Relaxed structures from a DFT study of ZrCp(NMe2)3 adsorbed on α-cristobalite SiO2(101) with 4.9 single silanols per nm²

They can include metastable forms and reference structures, such as a clean host or a free molecule. Learned potentials proposed many of the starting structures, and made any amorphous part.

A slab (C11H39N3O64Si32Zr), relaxed in r2SCAN+rVV10 with the first 40 atoms held:
150
Lattice="12.8567 0 0 -2.0524 12.6918 0 0 0 32" pbc="T T F"
H 7.08 2.814 5
H 3.353 5.987 5
H -0.375 9.16 5
H 8.755 12.333 5
H 1.73 0.184 5.474
H 10.859 3.357 5.474
H 7.132 6.53 5.474
H 3.405 9.703 5.474
O 5.86 1.102 6.332
O 2.133 4.275 6.332
O 11.262 7.448 6.332
O 7.535 10.621 6.332
Si 6.589 2.542 6.355
Si 2.862 5.715 6.355
Si -0.866 8.888 6.355
Si 8.264 12.061 6.355
Si 2.254 0.294 6.843
O 9.267 0.518 6.773
Si 11.383 3.467 6.843
O 5.539 3.691 6.773
Si 7.656 6.64 6.843
O 1.812 6.864 6.773
Si 3.929 9.813 6.843
O 10.941 10.037 6.773
O 0 2.816 6.898
O 9.129 5.989 6.898
O 5.402 9.162 6.898
O 1.675 12.335 6.898
Si 5.232 0.017 7.345
O 2.383 1.84 7.29
Si 1.505 3.19 7.345
O 11.512 5.013 7.29
Si 10.634 6.363 7.345
O 7.785 8.186 7.29
Si 6.907 9.536 7.345
O 4.058 11.358 7.29
O 7.806 2.577 7.414
O 4.078 5.75 7.414
O 0.351 8.923 7.414
O 9.48 12.096 7.414
Si 9.104 1.721 7.849
Si 5.373 4.889 7.848
O 10.409 2.674 7.865
O 6.679 5.841 7.866
Si 1.653 8.065 7.852
O 2.953 9.022 7.863
Si 10.782 11.239 7.856
O -0.775 12.196 7.863
O 5.266 0.682 8.806
O 1.528 3.828 8.827
O 10.67 6.98 8.835
O 6.903 10.165 8.834
O 5.134 4.291 9.328
O 8.907 1.161 9.352
O 1.474 7.492 9.351
O 10.612 10.68 9.366
Si 4.604 0.412 10.242
O 1.786 11.677 10.206
O 0.082 2.175 10.259
Si 0.874 3.59 10.277
O 9.193 5.355 10.277
Si 10.022 6.748 10.291
O 5.525 8.494 10.317
Si 6.274 9.929 10.303
O 3.555 1.592 10.579
O -0.135 4.798 10.624
O 9.026 7.978 10.612
O 5.247 11.123 10.659
Si 5.654 4.474 10.848
Si 9.387 1.364 10.881
Si 1.968 7.705 10.881
Si -1.762 10.89 10.901
O 7.124 3.825 11
O 10.859 0.749 11.114
O 3.429 7.067 11.117
O 5.797 6.032 11.229
O 2.096 9.272 11.248
O -0.282 10.301 11.15
O 9.502 2.924 11.303
O -1.667 12.457 11.29
O 5.771 0.455 11.353
Si 12.397 1.135 11.38
O 2.041 3.584 11.399
Si 8.631 4.288 11.354
O 11.175 6.739 11.423
Si 4.977 7.416 11.404
O 7.472 9.969 11.392
Si 1.276 10.653 11.361
Si 3.352 2.704 11.739
O 8.358 0.571 11.842
O 4.635 3.686 11.833
Si -0.33 5.918 11.786
O 0.904 6.959 11.836
Si 8.785 9.098 11.755
Si 5.019 12.27 11.787
O 10.055 10.098 11.854
O 8.765 5.039 12.794
O 1.54 11.362 12.812
O 12.541 1.819 12.857
O 5.16 7.988 12.909
H 2.454 11.299 13.134
H 3.273 1.011 13.19
H 0.585 1.9 13.195
O 3.053 1.952 13.156
O -0.441 5.216 13.241
H 6.065 8.161 13.196
O 8.449 8.372 13.175
O 4.665 11.646 13.218
H 12.118 4.301 13.255
H 8.793 7.478 13.293
H 6.658 1.97 13.377
H 8.636 4.494 13.581
H 9.304 1.873 13.873
H 7.396 10.924 14.123
H 5.218 11.835 14.072
C 7.166 2.411 14.222
C 8.564 2.371 14.478
H 7.822 12.589 14.534
H 5.12 0.282 14.785
C 7.393 11.669 14.931
H 5.477 9.862 15.14
C 6.557 3.175 15.243
H 5.502 3.391 15.321
N 6.037 11.886 15.436
C 4.584 0.273 15.742
H 3.784 1.023 15.684
C 8.812 3.107 15.658
H 8.061 11.295 15.718
H 2.062 11.975 15.834
C 5.509 10.614 15.94
H 9.776 3.248 16.122
C 7.569 3.594 16.137
Zr 7.407 1.032 16.329
H 4.493 10.743 16.317
H 6.132 10.208 16.75
N 5.494 0.533 16.842
H 7.418 4.183 17.029
C 4.807 0.573 18.113
N 8.327 1.24 18.139
H 4.014 1.335 18.12
H 5.605 11.927 18.261
H 2.278 12.3 18.338
H 9.111 3.165 18.407
C 6.21 12.649 18.824
H 5.505 0.806 18.917
C 9.079 2.2 18.91
H 7.206 12.205 18.961
H 10.114 1.865 19.073
H 7.797 0.056 19.815
H 8.629 2.35 19.901

A slab (C11H39N3O64Si32Zr), relaxed in r2SCAN+rVV10 with the first 40 atoms held:
150
Lattice="12.8567 0 0 -2.0524 12.6918 0 0 0 32" pbc="T T F"
H 7.08 2.814 5
H 3.353 5.987 5
H -0.375 9.16 5
H 8.755 12.333 5
H 1.73 0.184 5.474
H 10.859 3.357 5.474
H 7.132 6.53 5.474
H 3.405 9.703 5.474
O 5.86 1.102 6.332
O 2.133 4.275 6.332
O 11.262 7.448 6.332
O 7.535 10.621 6.332
Si 6.589 2.542 6.355
Si 2.862 5.715 6.355
Si -0.866 8.888 6.355
Si 8.264 12.061 6.355
Si 2.254 0.294 6.843
O 9.267 0.518 6.773
Si 11.383 3.467 6.843
O 5.539 3.691 6.773
Si 7.656 6.64 6.843
O 1.812 6.864 6.773
Si 3.929 9.813 6.843
O 10.941 10.037 6.773
O 0 2.816 6.898
O 9.129 5.989 6.898
O 5.402 9.162 6.898
O 1.675 12.335 6.898
Si 5.232 0.017 7.345
O 2.383 1.84 7.29
Si 1.505 3.19 7.345
O 11.512 5.013 7.29
Si 10.634 6.363 7.345
O 7.785 8.186 7.29
Si 6.907 9.536 7.345
O 4.058 11.358 7.29
O 7.806 2.577 7.414
O 4.078 5.75 7.414
O 0.351 8.923 7.414
O 9.48 12.096 7.414
Si 9.105 1.722 7.842
Si 5.38 4.892 7.847
O 10.409 2.674 7.864
O 6.679 5.851 7.862
Si 1.649 8.063 7.857
O 2.952 9.018 7.864
Si 10.78 11.243 7.857
O -0.771 12.191 7.863
O 5.249 0.637 8.832
O 1.535 3.782 8.843
O 10.683 7.012 8.818
O 6.905 10.161 8.837
O 8.885 1.151 9.331
O 5.207 4.296 9.335
O 1.442 7.492 9.355
O 10.582 10.724 9.378
O 9.217 5.319 10.186
Si 10.002 6.734 10.245
O 1.709 11.671 10.246
Si 4.56 0.392 10.267
O 0.083 2.129 10.315
Si 0.886 3.535 10.298
O 5.407 8.541 10.268
Si 6.232 9.933 10.286
O 3.558 1.616 10.588
O -0.133 4.76 10.586
O 8.965 7.928 10.57
O 5.264 11.168 10.653
Si 9.383 1.364 10.85
Si 5.681 4.538 10.864
Si 1.905 7.681 10.898
Si 11.027 10.897 10.926
O 10.83 0.694 11.065
O 7.155 3.933 11.13
O 3.374 7.063 11.131
O 9.543 2.925 11.241
O 5.79 6.112 11.198
O -0.361 10.277 11.166
Si 8.705 4.299 11.344
O 2.005 9.247 11.287
O 5.698 0.383 11.411
O 2.043 3.566 11.427
O 11.142 6.731 11.391
Si 4.916 7.458 11.378
O 7.4 9.886 11.41
Si 1.192 10.637 11.389
O -1.749 12.428 11.439
Si 12.342 1.144 11.465
Si -0.39 5.862 11.741
Si 8.73 9.028 11.729
O 8.302 0.65 11.809
Si 3.395 2.732 11.761
O 4.629 3.773 11.812
O 0.856 6.887 11.846
O 9.972 10.056 11.827
Si 5.013 12.306 11.784
O 8.954 5.009 12.798
O 12.435 1.923 12.865
O 5.102 8.057 12.874
O 1.399 11.329 12.855
H 9.875 4.994 13.099
O -0.737 5.084 13.134
O 8.458 8.27 13.15
H 8.534 11.8 13.116
H 3.112 1.071 13.216
O 3.318 2.012 13.206
H -0.49 4.146 13.159
H 8.678 7.329 13.184
H 6.008 8.179 13.18
H 2.302 11.342 13.197
O 4.726 11.674 13.248
H 12.459 1.525 13.842
H 5.47 11.392 13.792
H 10.933 11.222 14.048
C 8.005 11.962 14.045
H 9.797 1.478 14.069
H 10.869 9.485 14.366
C 9.634 0.524 14.548
C -1.626 10.443 14.763
H -0.527 10.427 14.761
H 7.779 9.897 14.854
H 1.683 2.027 14.956
C 7.587 10.956 14.953
H 1.584 0.273 15.158
H -0.226 3.412 15.309
N 12.602 1.291 15.38
C 1.202 1.227 15.529
H 11.054 2.7 15.689
C 8.971 0.304 15.77
C 12.13 2.596 15.848
C 6.929 11.602 16.029
N 10.701 10.727 16.084
Zr 9.397 12.294 16.098
H 8.541 1.065 16.403
H 1.522 1.337 16.575
H 10.66 8.72 16.737
H 12.33 2.75 16.918
H 6.51 11.111 16.895
C 11.038 9.705 17.046
H -0.73 9.611 17.165
H 10.606 9.942 18.021
H -1.685 12.671 17.973
N 9.058 12.648 18.078
H 9.075 0.01 18.56
C 12.414 0.157 18.693
C 10.046 0.156 19.029
H 12.535 1.178 19.08
H 10.071 1.171 19.452
H 10.526 12.15 19.526
H 8.074 12.146 19.872

A slab (C11H39N3O64Si32Zr), relaxed in r2SCAN+rVV10 with the first 40 atoms held:
150
Lattice="12.8567 0 0 -2.0524 12.6918 0 0 0 32" pbc="T T F"
H 7.08 2.814 5
H 3.353 5.987 5
H -0.375 9.16 5
H 8.755 12.333 5
H 1.73 0.184 5.474
H 10.859 3.357 5.474
H 7.132 6.53 5.474
H 3.405 9.703 5.474
O 5.86 1.102 6.332
O 2.133 4.275 6.332
O 11.262 7.448 6.332
O 7.535 10.621 6.332
Si 6.589 2.542 6.355
Si 2.862 5.715 6.355
Si -0.866 8.888 6.355
Si 8.264 12.061 6.355
Si 2.254 0.294 6.843
O 9.267 0.518 6.773
Si 11.383 3.467 6.843
O 5.539 3.691 6.773
Si 7.656 6.64 6.843
O 1.812 6.864 6.773
Si 3.929 9.813 6.843
O 10.941 10.037 6.773
O 0 2.816 6.898
O 9.129 5.989 6.898
O 5.402 9.162 6.898
O 1.675 12.335 6.898
Si 5.232 0.017 7.345
O 2.383 1.84 7.29
Si 1.505 3.19 7.345
O 11.512 5.013 7.29
Si 10.634 6.363 7.345
O 7.785 8.186 7.29
Si 6.907 9.536 7.345
O 4.058 11.358 7.29
O 7.806 2.577 7.414
O 4.078 5.75 7.414
O 0.351 8.923 7.414
O 9.48 12.096 7.414
Si 5.372 4.892 7.847
Si 1.647 8.066 7.846
Si 9.105 1.723 7.862
O 10.413 2.669 7.863
O 6.679 5.842 7.867
O 2.954 9.016 7.864
Si 10.78 11.238 7.855
O -0.773 12.193 7.863
O 5.272 0.655 8.825
O 1.54 3.823 8.826
O 10.683 6.966 8.837
O 6.954 10.139 8.841
O 5.12 4.318 9.336
O 1.408 7.503 9.336
O 8.905 1.21 9.386
O 10.593 10.682 9.361
O 0.091 2.137 10.228
O 9.208 5.295 10.242
O 1.78 11.641 10.207
Si 4.607 0.37 10.26
Si 0.868 3.56 10.262
Si 10.015 6.698 10.279
O 5.478 8.486 10.262
Si 6.311 9.876 10.294
O 3.573 1.558 10.612
O -0.149 4.759 10.606
O 9.009 7.926 10.579
O 5.302 11.099 10.613
Si 9.361 1.402 10.934
Si 5.63 4.489 10.858
Si 1.919 7.683 10.857
Si 11.059 10.869 10.902
O 7.098 3.863 11.023
O 3.383 7.026 11.003
O -0.31 10.283 11.131
O 10.841 0.796 11.151
O 5.736 6.046 11.295
Si 4.904 7.432 11.348
O 2.065 9.241 11.273
O -1.709 12.432 11.314
O 5.761 0.373 11.395
Si 12.393 1.135 11.381
O 9.436 2.939 11.423
O 2.029 3.555 11.391
Si 8.605 4.34 11.42
O 11.162 6.698 11.421
O 7.454 9.852 11.435
Si 1.242 10.627 11.359
Si 3.342 2.689 11.746
O 4.611 3.689 11.84
Si -0.348 5.873 11.773
O 0.885 6.919 11.826
Si 8.8 9.002 11.774
O 10.027 10.06 11.841
Si 5.04 12.213 11.752
O 8.336 0.547 11.859
O -0.25 1.861 12.833
O 8.663 5.164 12.789
O 5.05 8.173 12.793
O 1.478 11.348 12.809
H 8.697 7.239 13.096
H 2.385 11.3 13.143
H 3.247 1.018 13.225
H 0.658 1.864 13.165
O 3.027 1.958 13.174
H -0.518 4.181 13.199
O -0.453 5.143 13.215
O 8.645 8.208 13.178
O 4.707 11.469 13.167
H 5.032 10.564 13.258
H 6.13 5.418 13.518
H 5.187 7.619 13.572
H 6.781 2.907 13.805
H 8.737 4.787 13.828
H 7.157 1.21 14.089
H 5.467 1.771 14.125
H 10.542 3.373 14.156
C 6.498 2.028 14.402
C 5.85 5.613 14.541
H 9.194 2.362 14.679
H 4.23 4.135 14.933
H 10.638 5.728 14.872
C 9.819 3.21 14.963
H 7.242 7.27 15.081
N 9.003 4.41 15.176
C 4.862 4.934 15.294
C 6.46 6.585 15.379
C 9.862 5.518 15.617
N 6.634 2.286 15.823
H 9.274 6.428 15.757
H 10.388 2.934 15.861
Zr 7.092 4.224 16.21
H 6.856 0.271 16.391
H 5.194 0.871 16.441
C 6.242 1.151 16.625
H 10.362 5.286 16.567
C 4.88 5.468 16.602
C 5.86 6.489 16.651
H 4.255 5.147 17.423
H 8.847 2.852 17.544
H 6.116 7.085 17.515
H 6.351 1.379 17.686
N 7.393 4.23 18.223
C 8.51 3.331 18.474
H 9.374 3.856 18.902
H 8.229 2.521 19.161
H 6.052 5.47 19.241
C 6.909 4.83 19.441
H 7.686 5.435 19.931
H 6.597 4.062 20.164

A slab (C11H39N3O64Si32Zr), relaxed in r2SCAN+rVV10 with the first 40 atoms held:
150
Lattice="12.8567 0 0 -2.0524 12.6918 0 0 0 32" pbc="T T F"
H 7.08 2.814 5
H 3.353 5.987 5
H -0.375 9.16 5
H 8.755 12.333 5
H 1.73 0.184 5.474
H 10.859 3.357 5.474
H 7.132 6.53 5.474
H 3.405 9.703 5.474
O 5.86 1.102 6.332
O 2.133 4.275 6.332
O 11.262 7.448 6.332
O 7.535 10.621 6.332
Si 6.589 2.542 6.355
Si 2.862 5.715 6.355
Si -0.866 8.888 6.355
Si 8.264 12.061 6.355
Si 2.254 0.294 6.843
O 9.267 0.518 6.773
Si 11.383 3.467 6.843
O 5.539 3.691 6.773
Si 7.656 6.64 6.843
O 1.812 6.864 6.773
Si 3.929 9.813 6.843
O 10.941 10.037 6.773
O 0 2.816 6.898
O 9.129 5.989 6.898
O 5.402 9.162 6.898
O 1.675 12.335 6.898
Si 5.232 0.017 7.345
O 2.383 1.84 7.29
Si 1.505 3.19 7.345
O 11.512 5.013 7.29
Si 10.634 6.363 7.345
O 7.785 8.186 7.29
Si 6.907 9.536 7.345
O 4.058 11.358 7.29
O 7.806 2.577 7.414
O 4.078 5.75 7.414
O 0.351 8.923 7.414
O 9.48 12.096 7.414
Si 9.109 1.719 7.848
Si 10.777 11.239 7.846
O 10.407 2.679 7.863
Si 5.378 4.894 7.858
O 6.682 5.846 7.863
Si 1.648 8.064 7.85
O 2.952 9.019 7.865
O -0.773 12.189 7.865
O 1.531 3.853 8.809
O 10.643 6.999 8.829
O 6.974 10.16 8.823
O 5.226 0.618 8.852
O 8.949 1.132 9.343
O 1.431 7.487 9.344
O 10.549 10.663 9.335
O 5.192 4.353 9.371
O 0.118 2.151 10.216
Si 0.869 3.585 10.247
O 5.47 8.537 10.249
Si 4.627 0.4 10.339
O 9.208 5.369 10.303
Si 9.999 6.781 10.289
Si 6.292 9.934 10.259
O 1.751 11.695 10.367
O 5.289 11.167 10.525
O -0.175 4.766 10.593
O 8.996 7.996 10.632
O 3.643 1.626 10.715
Si 11.076 10.86 10.849
Si 9.438 1.361 10.868
Si 5.68 4.564 10.905
Si 1.94 7.657 10.87
O 3.42 7.045 11.041
O -0.33 10.172 11.011
O 10.912 0.754 11.133
O 7.14 3.918 11.13
O 9.536 2.929 11.229
O -1.61 12.423 11.226
O 5.802 6.125 11.312
O 2.046 9.215 11.296
O 5.811 0.366 11.44
Si 12.468 1.11 11.356
O 2.038 3.625 11.355
Si 8.685 4.292 11.398
O 11.184 6.789 11.391
Si 4.939 7.49 11.372
O 7.432 9.936 11.404
Si 1.187 10.58 11.386
Si -0.379 5.89 11.744
O 8.389 0.59 11.821
Si 3.359 2.804 11.794
O 0.916 6.857 11.835
Si 8.78 9.12 11.785
O 10.034 10.138 11.846
Si 5.112 12.213 11.75
O 4.632 3.796 11.87
O -0.149 1.785 12.823
O 5.138 8.137 12.85
O 8.844 4.879 12.904
O 1.31 11.222 12.881
H 5.025 9.092 12.962
H 0.768 1.788 13.137
O 5.022 11.373 13.118
O 2.927 2.223 13.247
H 9.741 5.09 13.195
O -0.72 5.166 13.163
H -0.405 4.263 13.278
O 8.654 8.464 13.26
H 7.901 7.884 13.407
H 1.076 10.65 13.615
H 6.971 1.826 13.66
H 3.599 1.819 13.814
H 5.565 11.707 13.945
H 7.974 12.552 13.893
H 4.978 0.041 13.952
C 6.299 1.758 14.504
C 5.233 0.828 14.649
H 9.177 1.247 14.582
H 7.401 10.306 14.576
C 9.547 0.243 14.803
H 3.478 10.653 15.108
N 6.407 12.057 15.238
C 6.932 10.712 15.481
H 10.325 0.328 15.574
C 6.312 2.587 15.642
H 7.009 3.391 15.826
H 6.13 10.037 15.782
C 4.58 1.104 15.879
C 3.255 10.317 16.127
H 3.589 9.271 16.195
H 3.736 0.564 16.283
H 2.16 10.321 16.259
H 7.699 10.708 16.269
Zr 6.868 0.165 16.428
C 5.257 2.18 16.496
N 3.919 11.147 17.113
H 5.007 2.615 17.452
N 7.742 1.018 18.059
H 6.545 11.772 18.054
H 7.148 3.003 18.345
H 9.72 0.373 18.502
C 3.656 10.702 18.462
C 8.677 0.037 18.59
H 4.021 9.678 18.623
H 8.851 2.686 18.714
H 2.578 10.699 18.686
C 7.835 2.271 18.766
H 4.146 11.356 19.185
H 6.426 12.514 19.649
H 7.591 2.147 19.831

A slab (C11H39N3O64Si32Zr), relaxed in r2SCAN+rVV10 with the first 40 atoms held:
150
Lattice="12.8567 0 0 -2.0524 12.6918 0 0 0 32" pbc="T T F"
H 7.08 2.814 5
H 3.353 5.987 5
H -0.375 9.16 5
H 8.755 12.333 5
H 1.73 0.184 5.474
H 10.859 3.357 5.474
H 7.132 6.53 5.474
H 3.405 9.703 5.474
O 5.86 1.102 6.332
O 2.133 4.275 6.332
O 11.262 7.448 6.332
O 7.535 10.621 6.332
Si 6.589 2.542 6.355
Si 2.862 5.715 6.355
Si -0.866 8.888 6.355
Si 8.264 12.061 6.355
Si 2.254 0.294 6.843
O 9.267 0.518 6.773
Si 11.383 3.467 6.843
O 5.539 3.691 6.773
Si 7.656 6.64 6.843
O 1.812 6.864 6.773
Si 3.929 9.813 6.843
O 10.941 10.037 6.773
O 0 2.816 6.898
O 9.129 5.989 6.898
O 5.402 9.162 6.898
O 1.675 12.335 6.898
Si 5.232 0.017 7.345
O 2.383 1.84 7.29
Si 1.505 3.19 7.345
O 11.512 5.013 7.29
Si 10.634 6.363 7.345
O 7.785 8.186 7.29
Si 6.907 9.536 7.345
O 4.058 11.358 7.29
O 7.806 2.577 7.414
O 4.078 5.75 7.414
O 0.351 8.923 7.414
O 9.48 12.096 7.414
Si 9.111 1.721 7.844
Si 5.379 4.89 7.849
Si 10.773 11.238 7.845
O 10.407 2.683 7.861
O 6.678 5.848 7.863
Si 1.651 8.064 7.855
O 2.952 9.021 7.864
O -0.773 12.185 7.868
O 1.533 3.854 8.809
O 10.677 7.02 8.817
O 6.916 10.176 8.826
O 5.226 0.614 8.854
O 8.964 1.135 9.335
O 5.206 4.278 9.336
O 10.511 10.663 9.332
O 1.474 7.49 9.358
O 0.164 2.13 10.228
O 9.189 5.378 10.207
Si 0.888 3.578 10.253
Si 10.001 6.774 10.253
O 5.449 8.581 10.288
Si 6.26 9.987 10.288
Si 4.644 0.411 10.352
O 1.779 11.697 10.392
O -0.173 4.747 10.6
O 8.995 7.984 10.598
O 5.299 11.221 10.641
O 3.635 1.631 10.708
Si 11.051 10.835 10.842
Si 9.454 1.392 10.854
Si 5.706 4.534 10.855
Si 1.944 7.675 10.899
O -0.347 10.156 10.954
O 10.925 0.772 11.126
O 7.172 3.914 11.129
O 5.832 6.115 11.139
O 3.422 7.08 11.149
O 9.599 2.973 11.171
Si 8.719 4.311 11.338
O 2.021 9.231 11.322
O -1.632 12.387 11.252
Si 12.482 1.099 11.364
O 2.06 3.645 11.357
O 11.158 6.76 11.386
Si 4.974 7.465 11.362
O 7.452 9.971 11.387
Si 1.152 10.59 11.379
O 5.811 0.431 11.462
Si -0.387 5.88 11.737
Si 8.751 9.096 11.747
O 8.394 0.687 11.818
Si 3.38 2.814 11.788
O 4.662 3.801 11.85
O 0.897 6.859 11.832
O 10.038 10.075 11.855
Si 5.119 12.299 11.862
O -0.124 1.771 12.831
O 8.953 4.975 12.813
O 5.229 8.006 12.875
O 1.162 11.233 12.878
H 0.795 1.779 13.141
H 9.865 4.938 13.134
H 6.162 8.09 13.121
O -0.75 5.167 13.16
O 8.396 8.362 13.163
O 2.962 2.252 13.253
H -0.355 4.305 13.331
H 8.752 7.475 13.296
O 5.049 11.618 13.283
H 0.55 10.858 13.514
H 8.186 12.229 13.469
H 10.078 1.958 13.69
H 6.324 2.131 13.704
H 3.636 1.865 13.831
H 4.613 0.056 13.88
H 4.928 9.828 14.21
C 7.886 12.192 14.525
C 6 1.645 14.614
H 2.7 10.173 14.628
C 5.077 0.576 14.705
C 9.605 1.87 14.676
H 7.425 11.201 14.683
H 8.849 2.651 14.757
N 9.02 0.57 14.863
H 3.113 8.465 14.885
N 4.69 9.853 15.201
H 8.789 12.205 15.153
C 3.268 9.485 15.254
Zr 5.264 12.271 15.325
H 10.392 2.07 15.421
H 5.328 7.851 15.475
H 6.572 9.098 15.764
C 6.467 1.924 15.923
C 5.518 8.849 15.884
C 4.982 0.199 16.071
H 7.186 2.681 16.194
H 2.905 9.542 16.282
H 2.313 12.097 16.468
C 5.832 1.042 16.819
H 5.292 8.842 16.948
H 9.861 0.045 17.183
N 5.995 11.678 17.222
H 4.223 10.668 17.754
H 5.994 0.997 17.885
C 7.145 12.244 17.892
C 5.136 11.065 18.206
H 7.723 11.473 18.427
H 8.904 0.302 18.65
H 5.631 10.235 18.737
H 4.824 11.783 18.986

A slab (C11H39N3O64Si32Zr), relaxed in r2SCAN+rVV10 with the first 40 atoms held:
150
Lattice="12.8567 0 0 -2.0524 12.6918 0 0 0 32" pbc="T T F"
H 7.08 2.814 5
H 3.353 5.987 5
H -0.375 9.16 5
H 8.755 12.333 5
H 1.73 0.184 5.474
H 10.859 3.357 5.474
H 7.132 6.53 5.474
H 3.405 9.703 5.474
O 5.86 1.102 6.332
O 2.133 4.275 6.332
O 11.262 7.448 6.332
O 7.535 10.621 6.332
Si 6.589 2.542 6.355
Si 2.862 5.715 6.355
Si -0.866 8.888 6.355
Si 8.264 12.061 6.355
Si 2.254 0.294 6.843
O 9.267 0.518 6.773
Si 11.383 3.467 6.843
O 5.539 3.691 6.773
Si 7.656 6.64 6.843
O 1.812 6.864 6.773
Si 3.929 9.813 6.843
O 10.941 10.037 6.773
O 0 2.816 6.898
O 9.129 5.989 6.898
O 5.402 9.162 6.898
O 1.675 12.335 6.898
Si 5.232 0.017 7.345
O 2.383 1.84 7.29
Si 1.505 3.19 7.345
O 11.512 5.013 7.29
Si 10.634 6.363 7.345
O 7.785 8.186 7.29
Si 6.907 9.536 7.345
O 4.058 11.358 7.29
O 7.806 2.577 7.414
O 4.078 5.75 7.414
O 0.351 8.923 7.414
O 9.48 12.096 7.414
Si 9.104 1.719 7.849
Si 5.38 4.89 7.841
Si 10.772 11.238 7.846
O 10.408 2.674 7.863
O 6.678 5.851 7.864
Si 1.653 8.067 7.861
O 2.955 9.021 7.863
O -0.774 12.183 7.868
O 5.288 0.674 8.804
O 10.676 6.999 8.825
O 6.867 10.193 8.83
O 1.559 3.768 8.861
O 8.909 1.139 9.342
O 5.202 4.264 9.314
O 10.489 10.669 9.331
O 1.497 7.529 9.383
Si 4.629 0.397 10.239
O 9.236 5.289 10.204
O 1.812 11.657 10.192
O 0.095 2.089 10.255
Si 0.923 3.482 10.318
Si 10.018 6.705 10.261
O 5.494 8.522 10.284
Si 6.262 9.951 10.311
O 3.575 1.577 10.558
O 8.986 7.89 10.622
O -0.068 4.713 10.667
Si 5.684 4.487 10.837
Si 11.06 10.806 10.835
O 5.252 11.109 10.794
Si 9.41 1.328 10.868
Si 1.948 7.725 10.932
O -0.316 10.18 10.871
O 10.871 0.677 11.078
O 7.159 3.884 11.099
O 5.794 6.059 11.168
O 3.424 7.134 11.211
O 9.56 2.894 11.255
Si 8.706 4.259 11.345
Si 1.17 10.655 11.294
O -1.659 12.354 11.293
O 5.78 0.459 11.354
Si 12.409 1.041 11.369
O 11.182 6.698 11.382
Si 4.996 7.442 11.384
O 2.016 9.281 11.374
O 7.492 9.939 11.366
O 2.027 3.401 11.508
Si 8.772 9.04 11.74
O 8.372 0.591 11.845
Si 3.433 2.625 11.793
O 4.617 3.732 11.78
Si -0.341 5.866 11.767
O 10.081 9.988 11.834
O 0.905 6.893 11.852
Si 5.015 12.307 11.882
O 1.18 11.385 12.744
O 8.913 4.959 12.809
H 1.116 12.351 12.789
O 12.565 1.706 12.854
O 5.326 7.995 12.882
H 6.272 8.038 13.094
O 3.383 1.806 13.185
H 6.783 1.984 13.155
H 9.817 4.918 13.151
O -0.696 5.179 13.205
O 8.389 8.331 13.165
H 0.562 1.583 13.281
H 8.749 7.449 13.311
H -0.317 4.309 13.369
O 4.716 11.847 13.369
H 4.223 1.621 13.767
H 5.831 3.331 13.764
H 2.543 10.013 14.002
C 6.397 2.443 14.062
H 4.894 9.681 14.201
H 3.01 8.318 14.258
H 9.225 0.693 14.614
H 7.256 2.809 14.644
C 2.993 9.317 14.707
N 5.548 1.518 14.817
H 1.645 12.125 14.932
N 4.352 9.756 15.059
H 7.202 10.848 15.447
Zr 4.367 12.232 15.365
C 8.798 0.326 15.537
H 4.329 3.099 15.53
H 2.388 9.288 15.613
H 4.809 7.779 15.677
C 4.958 2.284 15.918
C 4.919 8.811 16.028
C 6.746 11.675 15.972
C 1.525 11.91 15.998
H 0.968 10.966 16.069
H 5.976 9.014 16.187
H 2.936 0.01 16.416
H 7.895 2.149 16.441
C 8.079 1.088 16.487
H 4.344 1.649 16.555
H 5.724 2.754 16.555
N 2.808 11.851 16.671
H 4.392 8.914 16.979
C 6.027 11.61 17.192
C 7.641 0.221 17.51
H 5.843 10.722 17.776
C 2.63 11.528 18.065
H 2.069 10.589 18.192
H 7.052 0.508 18.366
H 3.588 11.413 18.571
H 2.058 12.309 18.591
